Relaxed point defects in LuSnNi4 (F-43m)

Each is one defect in a periodic cell, named by the atoms that it adds and removes. Nearby atoms may have rearranged, and its site needn't be the most stable one. Unless it was free, the lattice is the bulk crystal's, which may come from another functional.

One interstitial C atom (CLu4Ni16Sn4, net moment 1.6 μB), relaxed in r2SCAN with the lattice free:
25
Lattice="-6.9554 0 0 6.9555 0.2295 -7.067 6.9555 -7.067 0.2295" pbc="T T T"
Lu 6.939 0.11 -6.955
Ni 6.141 -4.291 -6.087
Ni 7.827 -2.468 -6.096
Ni 2.661 -0.793 -6.052
Ni 11.348 -6.093 -5.864
Sn 5.208 -1.609 -5.236
Sn 8.762 -5.142 -5.121
Ni 4.393 -4.192 -4.379
Ni 2.661 -2.424 -4.421
Ni 0.872 -0.75 -4.377
Ni 6.141 -5.994 -4.156
Lu 6.939 -3.328 -3.517
Lu 3.571 -6.871 -3.202
Ni 2.607 -4.05 -2.795
Ni 4.393 -2.467 -2.653
Ni -0.815 -0.758 -2.554
Ni 7.934 -6.131 -2.462
Sn 1.806 -1.724 -1.703
C 2.344 -5.257 -1.588
Sn 5.6 -5.257 -1.588
Ni -0.815 -2.689 -0.851
Ni -2.563 -0.981 -0.752
Ni 0.978 -4.383 -0.714
Ni 2.607 -6.465 -0.38
Lu 3.571 -3.643 0.026
